Relaxed surfaces of Ni2Si (P63/mmc)

Miller indices refer to the conventional cell with roughly a = 3.9 Å, c = 4.9 Å. A slab's termination, or an adsorbate's site, needn't be the most stable one. Unless it was free, the lattice is the bulk crystal's, which may come from another functional.

A (0001) slab (12 Ni and 6 Si atoms), relaxed in r2SCAN with the first 6 atoms held:
18
Lattice="3.8697 0 0 -1.9348 3.3513 0 0 0 27.5272" pbc="T T F"
Ni 1.935 1.117 11.916
Si 0 2.234 11.916
Ni 0 0 13.148
Si 1.935 1.117 14.379
Ni 0 2.234 14.379
Ni 0 0 15.611
Ni 1.935 1.117 7.069
Si 0 2.234 7.16
Ni 0 0 8.093
Si 1.935 1.117 9.453
Ni 0 2.234 9.472
Ni 0 0 10.655
Ni 1.935 1.117 16.826
Si 0 2.234 16.906
Ni 0 0 18.018
Ni 0 2.234 19.243
Si 1.935 1.117 19.726
Ni 0 0 20.384

A (11-20) slab (24 Ni and 12 Si atoms), relaxed in r2SCAN with the first 12 atoms held:
36
Lattice="4.9262 0 0 0 6.7025 0 0 0 23.6542" pbc="T T F"
Ni 0 0 10.86
Ni 2.463 0 10.86
Si 1.232 2.234 10.86
Ni 3.695 2.234 10.86
Ni 1.232 4.468 10.86
Si 3.695 4.468 10.86
Ni 1.232 1.117 12.795
Si 3.695 1.117 12.795
Ni 0 3.351 12.795
Ni 2.463 3.351 12.795
Si 1.232 5.585 12.795
Ni 3.695 5.585 12.795
Si 1.232 2.021 6.919
Ni 3.695 2.415 6.867
Ni 1.232 4.288 6.867
Si 3.695 4.682 6.919
Ni 0 0 7.139
Ni 2.463 0 7.139
Si 3.695 1.196 8.796
Si 1.232 5.506 8.796
Ni 0 3.351 8.932
Ni 2.463 3.351 8.932
Ni 1.232 1.101 9.002
Ni 3.695 5.602 9.002
Ni 0 0 14.722
Ni 2.463 0 14.722
Ni 3.695 2.251 14.652
Ni 1.232 4.452 14.652
Si 1.232 2.155 14.859
Si 3.695 4.547 14.859
Ni 0 3.351 16.516
Ni 2.463 3.351 16.516
Si 3.695 1.331 16.736
Si 1.232 5.372 16.736
Ni 1.232 0.936 16.787
Ni 3.695 5.766 16.787

A (10-12) slab (24 Ni and 12 Si atoms), relaxed in r2SCAN with the first 12 atoms held:
36
Lattice="3.8697 0 0 0 8.3181 0 0 0 24.5651" pbc="T T F"
Ni 1.935 2.747 10.959
Si 0 6.906 10.959
Ni 1.935 0.217 11.29
Ni 0 4.376 11.29
Si 0 1.847 11.621
Ni 1.935 6.006 11.621
Ni 0 0.046 12.944
Si 1.935 4.205 12.944
Ni 1.935 1.676 13.275
Ni 0 5.835 13.275
Ni 0 3.305 13.606
Si 1.935 7.464 13.606
Si 0 4.115 7.13
Ni 1.935 8.188 7.11
Ni 0 1.375 7.418
Ni 1.935 5.541 7.375
Si 0 7.168 7.469
Ni 1.935 3.08 7.557
Si 1.935 1.281 8.882
Ni 0 5.525 9.043
Ni 0 2.947 9.292
Ni 1.935 7.064 9.341
Si 1.935 4.495 9.559
Ni 0 0.412 9.682
Ni 1.935 5.64 14.883
Si 0 1.557 15.006
Ni 0 7.307 15.224
Ni 1.935 3.105 15.273
Ni 1.935 0.527 15.522
Si 0 4.771 15.683
Ni 0 2.972 17.008
Ni 1.935 4.677 17.147
Si 1.935 7.202 17.096
Ni 0 0.511 17.19
Si 1.935 1.937 17.435
Ni 0 6.182 17.455

A (11-24) slab (40 Ni and 20 Si atoms), relaxed in r2SCAN with the first 24 atoms held:
60
Lattice="6.7025 0 0 0 9.1742 0 0 0 23.3305" pbc="T T F"
Si 2.234 1.984 10.107
Ni 4.468 1.984 10.107
Ni 3.351 4.277 10.107
Ni 2.234 6.571 10.107
Si 4.468 6.571 10.107
Ni 3.351 8.865 10.107
Ni 1.117 0.352 11.146
Si 5.585 0.352 11.146
Ni 0 2.645 11.146
Si 1.117 4.939 11.146
Ni 5.585 4.939 11.146
Ni 0 7.232 11.146
Ni 3.351 1.013 12.185
Ni 2.234 3.307 12.185
Si 4.468 3.307 12.185
Ni 3.351 5.6 12.185
Si 2.234 7.894 12.185
Ni 4.468 7.894 12.185
Si 1.117 1.674 13.224
Ni 5.585 1.674 13.224
Ni 0 3.968 13.224
Ni 1.117 6.261 13.224
Si 5.585 6.261 13.224
Ni 0 8.555 13.224
Ni 6.482 0.016 7.113
Si 1.006 2.315 7.139
Ni 0.22 4.603 7.113
Si 5.697 6.902 7.139
Ni 5.476 2.538 7.247
Ni 1.226 7.125 7.247
Ni 2.179 0.472 7.771
Ni 4.523 5.059 7.771
Si 4.388 0.661 7.934
Si 2.314 5.248 7.934
Ni 3.131 2.796 8.026
Ni 3.572 7.384 8.026
Ni 0.085 1.33 9.107
Si 5.572 3.685 9.142
Ni 6.618 5.917 9.107
Si 1.13 8.272 9.142
Ni 1.128 3.698 9.172
Ni 5.574 8.286 9.172
Ni 3.266 2.328 14.224
Ni 4.479 4.547 14.159
Si 2.221 4.56 14.189
Ni 3.436 6.915 14.224
Ni 2.223 9.134 14.159
Si 4.482 9.147 14.189
Ni 0.22 0.862 15.305
Ni 6.482 5.449 15.305
Si 5.665 2.997 15.397
Si 1.037 7.584 15.397
Ni 1.172 3.186 15.56
Ni 5.531 7.773 15.56
Ni 4.577 1.12 16.083
Ni 2.125 5.707 16.083
Si 2.346 1.343 16.191
Ni 3.571 3.642 16.218
Si 4.357 5.93 16.191
Ni 3.131 8.229 16.218

A (10-11) slab (40 Ni and 20 Si atoms), relaxed in r2SCAN with the first 22 atoms held:
60
Lattice="6.2644 0 0 -2.3904 7.361 0 0 0 27.8344" pbc="T T F"
Ni 3.647 3.219 11.377
Ni 2.452 6.899 11.377
Si 3.647 1.184 12.301
Si 2.452 4.865 12.301
Ni 1.484 2.516 12.532
Ni 0.288 6.197 12.532
Si 0.515 0.167 12.763
Si -0.68 3.848 12.763
Ni 5.584 1.813 13.686
Ni 4.389 5.494 13.686
Ni 3.42 3.145 13.917
Ni 2.225 6.826 13.917
Ni 2.452 0.796 14.148
Ni 1.257 4.477 14.148
Si 1.257 2.442 15.072
Si 0.062 6.123 15.072
Ni 0.288 0.094 15.303
Ni -0.907 3.774 15.303
Si 4.389 1.425 15.534
Si 3.194 5.106 15.534
Ni 3.194 3.071 16.457
Ni 1.999 6.752 16.457
Ni 3.321 7.198 7.304
Ni 0.777 6.354 7.423
Si 3.866 1.092 7.456
Si 2.628 5.097 7.454
Ni 3.201 3.073 8.287
Ni 1.716 0.735 8.406
Ni -1.429 5.597 8.41
Ni -0.51 1.971 8.518
Ni 0.762 4.147 8.508
Si 3.668 7.28 9.527
Si 4.943 3.718 9.617
Si 0.532 6.269 9.702
Ni 2.694 5.01 9.816
Ni 3.767 1.165 9.858
Si 1.643 2.536 9.896
Ni 1.68 0.49 10.908
Ni 0.588 4.289 10.956
Ni -0.467 1.908 11.124
Ni -1.628 5.544 11.153
Ni 2.239 0.702 16.71
Ni 1.009 4.427 16.681
Ni 0.091 2.12 16.926
Ni -1.207 5.681 16.879
Si 0.129 0.074 17.938
Ni 4.269 1.444 17.977
Ni 2.951 4.961 18.018
Si -1.15 3.701 18.132
Si 0.703 6.253 18.218
Si 1.977 2.691 18.308
Ni 2.282 0.639 19.317
Ni -1.381 5.824 19.326
Ni 0.056 1.874 19.429
Ni 0.81 4.374 19.424
Ni 2.445 6.897 19.547
Si 4.17 1.518 20.379
Ni 4.868 3.616 20.411
Si 3.018 4.874 20.381
Ni 2.325 2.773 20.531

A (22-41) slab (44 Ni and 22 Si atoms), relaxed in r2SCAN with the first 24 atoms held:
66
Lattice="6.7025 0 0 3.3513 10.0407 0 0 0 24.1849" pbc="T T F"
Ni 3.351 6.878 10.313
Si 5.585 8.086 10.55
Ni 7.82 8.086 10.55
Ni 3.351 9.295 10.787
Ni 2.234 0.463 11.024
Si 4.468 0.463 11.024
Ni 6.703 1.671 11.262
Si 2.234 2.88 11.499
Ni 4.468 2.88 11.499
Ni 6.703 4.088 11.736
Ni 2.234 5.297 11.974
Si 4.468 5.297 11.974
Ni 6.703 6.505 12.211
Ni 4.468 7.714 12.448
Si 8.937 7.714 12.448
Ni 6.703 8.922 12.686
Si 1.117 0.09 12.923
Ni 5.585 0.09 12.923
Ni 3.351 1.298 13.16
Ni 1.117 2.507 13.398
Si 5.585 2.507 13.398
Ni 3.351 3.715 13.635
Ni 5.585 4.924 13.872
Si 7.82 4.924 13.872
Si 4.592 1.408 7.336
Ni 2.377 1.679 7.333
Ni 9.798 9.972 7.258
Si 1.928 3.842 7.521
Ni 6.652 2.404 7.571
Ni 4.212 3.744 7.649
Si 4.74 6.016 8.034
Ni 6.664 4.775 8.132
Ni 2.478 6.018 8.064
Si 8.807 8.336 8.496
Ni 6.757 7.19 8.554
Ni 4.434 8.264 8.555
Ni 6.742 9.662 8.841
Si 1.221 0.61 8.918
Ni 5.656 0.833 9.245
Ni 3.453 2.011 9.475
Si 5.546 3.251 9.507
Ni 1.166 3.072 9.584
Ni 3.326 4.443 9.902
Si 7.891 5.624 9.958
Ni 5.581 5.676 10.144
Ni 3.401 6.163 14.046
Ni 7.846 7.351 14.276
Si 5.536 7.376 14.47
Ni 3.391 8.589 14.499
Ni 6.491 1.02 14.911
Si 7.841 9.714 14.857
Ni 5.487 9.952 14.857
Si 2.264 2.353 15.423
Ni 4.482 2.699 15.487
Ni 6.865 3.401 15.571
Ni 2.44 4.742 15.83
Ni 6.78 5.827 15.854
Si 4.74 4.858 15.979
Ni 6.773 8.257 16.29
Ni 4.23 7.045 16.375
Si 8.705 6.995 16.388
Ni 3.522 0.668 16.685
Ni 9.261 9.261 16.731
Ni 1.047 1.251 16.944
Si 5.576 1.504 17
Si 4.853 9.157 16.97

A (11-22) slab (28 Ni and 14 Si atoms), relaxed in r2SCAN with the first 14 atoms held:
42
Lattice="6.2644 0 0 0 6.7025 0 0 0 24.6308" pbc="T T F"
Ni 5.811 0 10.794
Ni 2.679 3.351 10.794
Ni 3.647 1.117 11.555
Ni 0.515 2.234 11.555
Si 0.515 4.468 11.555
Si 3.647 5.585 11.555
Ni 1.484 0 12.315
Ni 4.616 3.351 12.315
Si 5.584 1.117 13.076
Si 2.452 2.234 13.076
Ni 2.452 4.468 13.076
Ni 5.584 5.585 13.076
Ni 3.42 0 13.837
Ni 0.288 3.351 13.837
Si 1.042 2.268 7.274
Ni 1.385 4.43 7.435
Ni 5.226 3.555 7.776
Ni 1.789 0.192 7.873
Si 3.4 4.958 8.09
Ni 3.004 2.597 8.432
Si 6.021 5.649 8.373
Ni 5.859 1.15 8.469
Ni 3.801 0.137 9.308
Ni 0.644 3.275 9.431
Si 1.719 1.172 9.945
Ni 1.749 5.506 9.921
Si 4.769 2.285 10.004
Ni 4.791 4.54 10
Ni 4.44 2.162 14.63
Si 4.462 4.417 14.627
Ni 1.218 1.197 14.71
Si 1.248 5.531 14.686
Ni 2.323 3.427 15.2
Ni 5.431 6.565 15.323
Ni 6.227 4.105 16.199
Ni 3.373 5.552 16.162
Si 3.211 1.053 16.258
Si 5.831 1.745 16.541
Ni 1.178 6.51 16.758
Ni 4.005 3.148 16.854
Ni 1.582 2.273 17.196
Si 1.925 4.434 17.357

A (10-13) slab (56 Ni and 28 Si atoms), relaxed in r2SCAN with the first 30 atoms held:
84
Lattice="7.7394 0 0 1.9348 11.1958 0 0 0 24.302" pbc="T T F"
Si 3.87 6.722 10.554
Si 7.739 6.722 10.554
Ni 3.87 9.27 10.676
Ni 7.739 9.27 10.676
Si 1.935 0.623 10.799
Si 5.805 0.623 10.799
Ni 1.935 10.815 11.291
Ni 5.805 10.815 11.291
Ni 3.87 2.168 11.414
Ni 7.739 2.168 11.414
Ni 3.87 4.716 11.537
Ni 7.739 4.716 11.537
Si 1.935 3.713 12.028
Si 5.805 3.713 12.028
Ni 1.935 6.261 12.151
Ni 5.805 6.261 12.151
Si 1.935 8.809 12.274
Si 5.805 8.809 12.274
Ni 3.87 7.806 12.765
Ni 7.739 7.806 12.765
Ni 3.87 10.354 12.888
Ni 7.739 10.354 12.888
Ni 1.935 1.706 13.011
Ni 5.805 1.706 13.011
Si 3.87 0.703 13.503
Si 7.739 0.703 13.503
Ni 3.87 3.251 13.626
Ni 7.739 3.251 13.626
Si 3.87 5.8 13.748
Si 7.739 5.8 13.748
Ni 7.739 0.26 7.151
Ni 7.721 2.827 7.325
Ni 3.883 2.606 7.361
Si 5.858 1.541 7.668
Si 1.877 1.566 7.66
Ni 1.984 4.025 7.828
Ni 5.752 4.073 7.815
Si 5.82 6.648 7.986
Si 1.922 6.78 7.984
Ni 7.769 5.577 8.182
Ni 3.841 5.686 8.299
Si 1.936 9.396 8.263
Ni 7.705 8.041 8.479
Ni 3.915 8.107 8.475
Ni 3.779 10.694 8.662
Ni 7.829 10.672 8.664
Si 5.8 9.727 8.982
Ni 3.873 0.941 9.158
Ni 7.744 1.146 9.286
Si 3.87 3.705 9.314
Si 7.742 3.682 9.379
Ni 1.971 2.65 9.874
Ni 5.772 2.641 9.856
Ni 1.917 5.245 9.93
Ni 5.817 5.202 9.946
Ni 5.805 7.769 10.103
Ni 1.937 7.859 10.1
Ni 1.933 4.662 14.202
Ni 5.804 4.752 14.199
Ni 1.952 7.277 14.372
Ni 5.792 7.319 14.356
Ni 1.899 9.872 14.428
Ni 5.837 9.88 14.446
Si 3.867 8.84 14.923
Ni 1.931 0.18 15.016
Si 7.739 8.816 14.989
Ni 5.801 0.385 15.144
Si 5.809 2.794 15.32
Ni 3.78 1.849 15.638
Ni 7.83 1.827 15.64
Ni 7.694 4.415 15.827
Ni 3.904 4.481 15.824
Si 1.934 3.126 16.039
Ni 7.768 6.835 16.003
Ni 3.84 6.945 16.12
Si 1.948 5.742 16.318
Si 5.789 5.873 16.316
Ni 5.857 8.448 16.487
Ni 1.885 8.496 16.474
Si 1.992 10.955 16.642
Si 5.751 10.98 16.634
Ni 7.726 9.916 16.941
Ni 3.888 9.694 16.977
Ni 1.936 1.066 17.151
